Crystal record: Nb2SiSe2 (R-3m)

This crystal was modelled from Nb2CSe2 (R-3m; itself a constructed crystal) by replacing C by Si.

Method
VASP relaxed the cell in r2SCAN+D3(BJ), with PBE PAW potentials (Si, Se, Nb_sv), a 520 eV cutoff, Gaussian smearing of 0.1 eV. A copy was also relaxed with rev-vdW-DF2 (VASP).

Computing times, on virtual CPUs of a shared Intel Xeon server
Method | k-points | One run
r2SCAN+D3(BJ) (VASP) | 12×12×12 | 3.9 min on 2 CPUs
rev-vdW-DF2 (VASP) | 12×12×12 | 2 min on 2 CPUs
One run is the wall time to compute the 5-atom cell from scratch, at fixed geometry with those k-points, plus any analysis of its bands, orbitals and charges, which differs between methods.

The density of states is a broadened average over interpolated bands, and can be 20% or more from the value at the Fermi level itself.

Structure
data_Nb2SiSe2
_symmetry_space_group_name_H-M 'R-3m'
_symmetry_Int_Tables_number 166
_cell_length_a 3.581
_cell_length_b 3.581
_cell_length_c 27.025
_cell_angle_alpha 90
_cell_angle_beta 90
_cell_angle_gamma 120
loop_
_atom_site_label
_atom_site_fract_x
_atom_site_fract_y
_atom_site_fract_z
Si1 0 0 0
Se1 0 0 0.2203
Nb1 0 0 0.3855

Properties
Property | Method and value
Formation energy (eV/atom) | r2SCAN+D3(BJ) gives −0.680, rev-vdW-DF2 gives −0.599
Volume per atom (Å³) | r2SCAN+D3(BJ) gives 20.01, rev-vdW-DF2 gives 20.07
Density of states at E_F (states/eV per atom) | r2SCAN+D3(BJ) gives 0.41, rev-vdW-DF2 gives 0.45

It has no band gap in r2SCAN+D3(BJ), and the states at the Fermi level are mainly Nb d and Se p. MN12-L in the program VASP has no result, as it failed a test of convergence.